Relaxed crystal structures

Lu2O3 (C2/m), relaxed in PBE:
{"group": "C2/m", "cell": {"a": 13.911, "b": 3.413, "c": 8.485, "beta": 100.59}, "sites": [["Lu", "4i", 0.6353, 0, 0.4876], ["Lu", "4i", 0.6918, 0, 0.1373], ["Lu", "4i", 0.9684, 0, 0.1851], ["O", "4i", 0.1273, 0, 0.2803], ["O", "4i", 0.8258, 0, 0.0324], ["O", "4i", 0.792, 0, 0.3782], ["O", "4i", 0.4691, 0, 0.3426], ["O", "2b", 0, 0.5, 0]]}

LuBiO4 (P2/c), relaxed in PBE:
{"group": "P2/c", "cell": {"a": 5.249, "b": 5.496, "c": 5.462, "beta": 93.84}, "sites": [["Bi", "2e", 0, 0.2214, 0.25], ["Lu", "2f", 0.5, 0.7359, 0.25], ["O", "4g", 0.253, 0.0467, 1.0235], ["O", "4g", 0.2601, 0.447, 0.4376]]}

Lu2O3 (Fddd), relaxed in PBE:
{"group": "Fddd", "origin": 2, "cell": {"a": 9.377, "b": 6.679, "c": 19.625}, "sites": [["Lu", "16g", 0.125, 0.125, 0.0378], ["Lu", "16g", 0.125, 0.125, 0.3843], ["O", "16f", 0.125, 0.3404, 0.125], ["O", "32h", 0.1074, 0.4001, 0.4503]]}

Lu2S3 (Fddd), relaxed in PBE:
{"group": "Fddd", "origin": 2, "cell": {"a": 10.871, "b": 7.779, "c": 23.084}, "sites": [["Lu", "16g", 0.125, 0.125, 0.0407], ["Lu", "16g", 0.125, 0.125, 0.3788], ["S", "16f", 0.125, 0.3622, 0.125], ["S", "32h", 0.1197, 0.3862, 0.455]]}

Lu2O3 (Pmma), relaxed in PBE:
{"group": "Pmma", "cell": {"a": 7.58, "b": 3.521, "c": 5.371}, "sites": [["Lu", "2a", 0, 0, 0], ["Lu", "2f", 0.25, 0.5, 0.5478], ["O", "2e", 0.25, 0, 0.7761], ["O", "4j", 0.0556, 0.5, 0.2509]]}

LuBiO4 (R-3m), relaxed in PBE:
{"group": "R-3m", "cell": {"a": 3.813, "c": 18.106}, "sites": [["Bi", "3a", 0, 0, 0], ["Lu", "3b", 0, 0, 0.5], ["O", "6c", 0, 0, 0.1202], ["O", "6c", 0, 0, 0.3697]]}

LuBi (Fm-3m), relaxed in PBE:
{"group": "Fm-3m", "cell": {"a": 6.236}, "sites": [["Lu", "4a", 0, 0, 0], ["Bi", "4b", 0.5, 0.5, 0.5]]}

Lu2O3 (Pbcn), relaxed in PBE:
{"group": "Pbcn", "cell": {"a": 8.214, "b": 5.663, "c": 5.797}, "sites": [["Lu", "8d", 0.1145, 0.7527, 0.028], ["O", "8d", 0.85, 0.6091, 0.1023], ["O", "4c", 0, 0.0435, 0.25]]}

LuBiO4 (C2/c), relaxed in PBE:
{"group": "I2/c", "cell": {"a": 5.424, "b": 11.123, "c": 5.259, "beta": 94.68}, "sites": [["Lu", "4e", 0, 0.6347, 0.25], ["Bi", "4e", 0, 0.1061, 0.25], ["O", "8f", 0.2535, 0.0279, 0.0116], ["O", "8f", 0.1831, 0.2193, 0.5116]]}
